Relaxed surfaces of Mg3Ni5Pt (R-3m)

Miller indices refer to the conventional cell with roughly a = 4.8 Å, c = 36.7 Å. A slab's termination, or an adsorbate's site, needn't be the most stable one. Unless it was free, the lattice is the bulk crystal's, which may come from another functional.

A (11-23) slab (30 Mg, 50 Ni and 10 Pt atoms, net moment 20.9 μB), relaxed in r2SCAN with the first 33 atoms held:
90
Lattice="8.2816 0 0 -1.3803 12.4712 0 0 0 26.8507" pbc="T T F"
Mg 1.38 11.151 11.179
Ni 6.864 0.05 11.447
Mg 2.761 1.627 11.755
Pt 0 2.102 11.848
Ni 2.052 8.532 11.853
Ni 6.193 8.519 11.916
Mg 5.521 2.691 11.963
Ni 1.38 4.173 12.252
Mg 5.521 5.656 12.542
Ni 3.469 12.299 12.588
Pt 2.761 6.245 12.657
Mg 0 6.72 12.75
Ni -0.672 12.286 12.652
Ni 4.178 8.296 13.057
Mg 0 9.667 13.325
Ni 3.451 3.944 13.425
Ni 7.591 3.944 13.425
Ni 2.761 10.18 13.425
Mg 5.521 10.693 13.525
Ni 1.343 12.063 13.793
Mg 6.901 1.169 14.101
Pt 4.141 1.643 14.194
Ni 6.193 8.073 14.199
Mg 1.38 2.232 14.309
Ni 2.052 8.061 14.262
Ni 5.521 3.715 14.599
Mg 1.38 5.198 14.888
Ni -0.672 11.84 14.935
Pt 6.901 5.787 15.003
Ni 3.469 11.828 14.998
Mg 4.141 6.261 15.096
Ni 0.037 7.838 15.404
Mg 4.141 9.209 15.672
Ni 2.071 9.374 7.316
Ni 4.814 0.707 8.034
Mg 5.423 6.575 7.965
Pt 2.764 7.082 8.129
Mg 0.086 7.652 8.136
Ni 4.154 9.12 8.478
Mg 0.074 10.634 8.655
Ni 3.437 4.873 8.806
Ni 7.686 4.907 8.759
Ni 2.771 11.075 8.793
Mg 5.443 11.565 8.84
Ni 2.738 0.487 9.217
Mg 6.829 2.18 9.376
Ni 6.224 9 9.45
Pt 4.109 2.566 9.543
Mg 1.423 3.095 9.535
Ni 2.036 8.981 9.592
Ni 5.549 4.619 9.829
Ni 0.674 0.313 10.186
Mg 1.396 6.073 10.231
Ni 4.863 0.272 10.315
Pt 6.91 6.701 10.285
Mg 4.134 7.194 10.461
Ni 0.026 8.761 10.728
Ni 7.601 4.359 11.047
Mg 4.148 10.119 11.001
Ni 6.9 10.652 11.038
Ni 3.464 4.431 11.075
Ni 3.458 3.469 15.768
Ni 7.585 3.52 15.784
Ni 6.898 9.711 15.818
Mg 1.369 10.24 15.85
Ni 5.488 11.61 16.135
Mg 2.764 0.693 16.4
Ni 2.035 7.616 16.534
Pt 0.012 1.189 16.559
Mg 5.507 1.816 16.614
Ni 6.223 7.574 16.658
Ni 1.372 3.275 16.982
Pt 2.781 5.329 17.291
Ni 3.469 11.383 17.263
Mg 5.481 4.806 17.371
Ni -0.715 11.364 17.406
Mg 0.07 5.679 17.499
Ni 4.162 7.404 17.63
Ni 3.492 3.058 18.05
Mg 0.066 8.779 18.003
Ni 7.509 3.003 18.065
Ni 2.746 9.283 18.055
Mg 5.444 9.735 18.197
Ni 1.34 11.197 18.374
Mg 6.81 0.264 18.723
Pt 4.103 0.778 18.765
Ni 2.091 7.181 18.817
Mg 1.486 1.379 18.885
Ni 5.552 2.719 19.113
Ni 3.419 10.959 19.54
